Orthorhombic CsYLuF7 from first principles

CsYLuF7 was derived from CsSc2F7 (Cmmm; itself a constructed crystal) by replacing 50% of the Sc by Lu in an ordered pattern, then replacing Sc by Y.

Method
Our DFT code relaxed the cell in r2SCAN, with our DFT code's soft PAW datasets, plane waves to 500 eV, Gaussian smearing of 0.02 eV. That geometry also served for the hybrid HSE06 (our DFT code). A copy was also relaxed with PBEsol (our DFT code).

Computing times, on virtual CPUs of a shared AMD EPYC server
Method | k-points | One run
r2SCAN (our DFT code) | 5×5×6 | 93 s on 1 CPU
PBEsol (our DFT code) | 5×5×6 | 41 s on 1 CPU
TPSS (VASP) | 5×5×6 | not given
HSE06 (our DFT code) | 3×3×4 | 74 s on 1 CPU
DD-r2SCANH (our DFT code) | 3×3×4 | 2.7 min on 1 CPU
HSE06+BSE (VASP) | 3×3×4 | not given
One run is the wall time to compute the 10-atom cell from scratch, at fixed geometry with those k-points, plus any analysis of its bands, orbitals and charges, which differs between methods. One run of DD-r2SCANH (our DFT code) leaves out the run for its permittivity. The time of a method with +BSE in its name includes its semilocal bands and screening, but not the run whose gap it borrows.

Structure
{"space_group": "Amm2 (No. 38)", "abc_angstrom": [4.35, 6.935, 11.462], "angles": [90, 90, 90], "sites": [["F", "2b", 0.5, 0, 0.5024], ["F", "2a", 0, 0, 0.6993], ["F", "2a", 0, 0, 0.299], ["F", "4e", 0.5, 0.314, 0.3505], ["F", "4e", 0.5, 0.1919, 0.1484], ["Lu", "2b", 0.5, 0, 0.6921], ["Y", "2b", 0.5, 0, 0.309], ["Cs", "2a", 0, 0, 0.0003]]}

Properties
Property | Method and value
Band gap (eV) | r2SCAN gives 6.99, HSE06 gives 8.86, PBEsol gives 6.42
Formation energy (eV/atom) | r2SCAN gives −4.176, PBEsol gives −3.875
Volume per atom (Å³) | r2SCAN gives 17.29, PBEsol gives 17.09
Mean static permittivity | r2SCAN gives 7.5, PBEsol gives 8.2
Bulk modulus (GPa) | PBEsol gives 66
Harmonic-mean electron mass (m_e) | r2SCAN gives 0.549, PBEsol gives 0.533

In r2SCAN the valence edge is mainly Lu f and F p. The hybrid DD-r2SCANH in our DFT code disagrees on the band gap, giving 12.05 eV.

Stability
At 0 K, r2SCAN finds no imaginary vibration at the zone centre.